Relaxed structures: Cs3PSeS2

The Se and S atoms of Cs3PSeS2 were arranged in different patterns on the sites that they share. All patterns used one cell of 14 atoms with 6 of these sites, and the atoms and the lattice relaxed.

Cs3PSeS2 (Cm), Cm order with 67% unlike pairs, relaxed in r2SCAN (VASP):
{"group": "Cm", "cell": {"a": 7.881, "b": 11.036, "c": 6.859, "beta": 122.84}, "sites": [["Cs", "2a", 0.3663, 0.5, 0.2719], ["Cs", "4b", 0.0711, 0.1966, 0.8642], ["P", "2a", 0.3855, 0, 0.3779], ["S", "4b", 0.0511, 0.346, 0.3964], ["Se", "2a", 0.3945, 0, 0.7195]]}

Cs3PSeS2 (Cm), Cm order with 67% unlike pairs, relaxed in PBEsol (VASP):
{"group": "Cm", "cell": {"a": 7.757, "b": 10.87, "c": 6.727, "beta": 122.78}, "sites": [["Cs", "2a", 0.3659, 0.5, 0.2733], ["Cs", "4b", 0.0714, 0.1977, 0.8642], ["P", "2a", 0.3832, 0, 0.3749], ["S", "4b", 0.0528, 0.3435, 0.3952], ["Se", "2a", 0.393, 0, 0.7235]]}

Cs3PSeS2 (Cm), Cm order with 67% unlike pairs, relaxed in HSE06 (VASP):
{"group": "Cm", "cell": {"a": 7.937, "b": 11.245, "c": 6.993, "beta": 123.36}, "sites": [["Cs", "2a", 0.4199, 0, 0.2761], ["Cs", "4b", 0.2751, 0.3026, 0.8548], ["P", "2a", 0.0011, 0, 0.382], ["S", "4b", 0.356, 0.3502, 0.4041], ["Se", "2a", 0.3167, 0, 0.7146]]}

Cs3PSeS2 (Cc), relaxed in PBEsol (VASP):
{"group": "Cc", "cell": {"a": 11.134, "b": 10.913, "c": 7.871, "beta": 92.93}, "sites": [["Cs", "4a", 0.1743, 0.0529, 0.3623], ["Cs", "4a", 0.193, 0.464, 0.3833], ["Cs", "4a", 0.3826, 0.2428, 0.7662], ["P", "4a", 0.4381, 0.2549, 0.3131], ["S", "4a", 0.1017, 0.2423, 0.9598], ["S", "4a", 0.4429, 0.4049, 0.1435], ["Se", "4a", 0.4459, 0.0836, 0.1435]]}

Cs3PSeS2 (Cm), Cm order with 33% unlike pairs, relaxed in PBEsol (VASP):
{"group": "Cm", "cell": {"a": 11.171, "b": 10.84, "c": 7.864, "beta": 92.93}, "sites": [["Cs", "2a", 0.1319, 0, 0.2662], ["Cs", "2a", 0.1336, 0.5, 0.7682], ["Cs", "4b", 0.433, 0.2044, 0.364], ["Cs", "4b", 0.4332, 0.2974, 0.879], ["P", "2a", 0.1881, 0.5, 0.308], ["P", "2a", 0.1892, 0, 0.8196], ["S", "2a", 0.3518, 0.5, 0.4563], ["S", "2a", 0.3524, 0, 0.9644], ["S", "4b", 0.1944, 0.3438, 0.1453], ["Se", "4b", 0.1943, 0.167, 0.6421]]}

Cs3PSeS2 (Cm), Cm order with 33% unlike pairs, relaxed in HSE06 (VASP):
{"group": "Cm", "cell": {"a": 11.218, "b": 11.338, "c": 8.142, "beta": 91.3}, "sites": [["Cs", "2a", 0.3525, 0, 0.2312], ["Cs", "2a", 0.3551, 0.5, 0.7303], ["Cs", "4b", 0.0577, 0.2883, 0.6302], ["Cs", "4b", 0.0585, 0.211, 0.1149], ["P", "2a", 0.3043, 0.5, 0.1841], ["P", "2a", 0.3053, 0, 0.6988], ["S", "2a", 0.1451, 0.5, 0.0473], ["S", "2a", 0.1455, 0, 0.5592], ["S", "4b", 0.2971, 0.149, 0.854], ["Se", "4b", 0.2967, 0.3408, 0.3538]]}
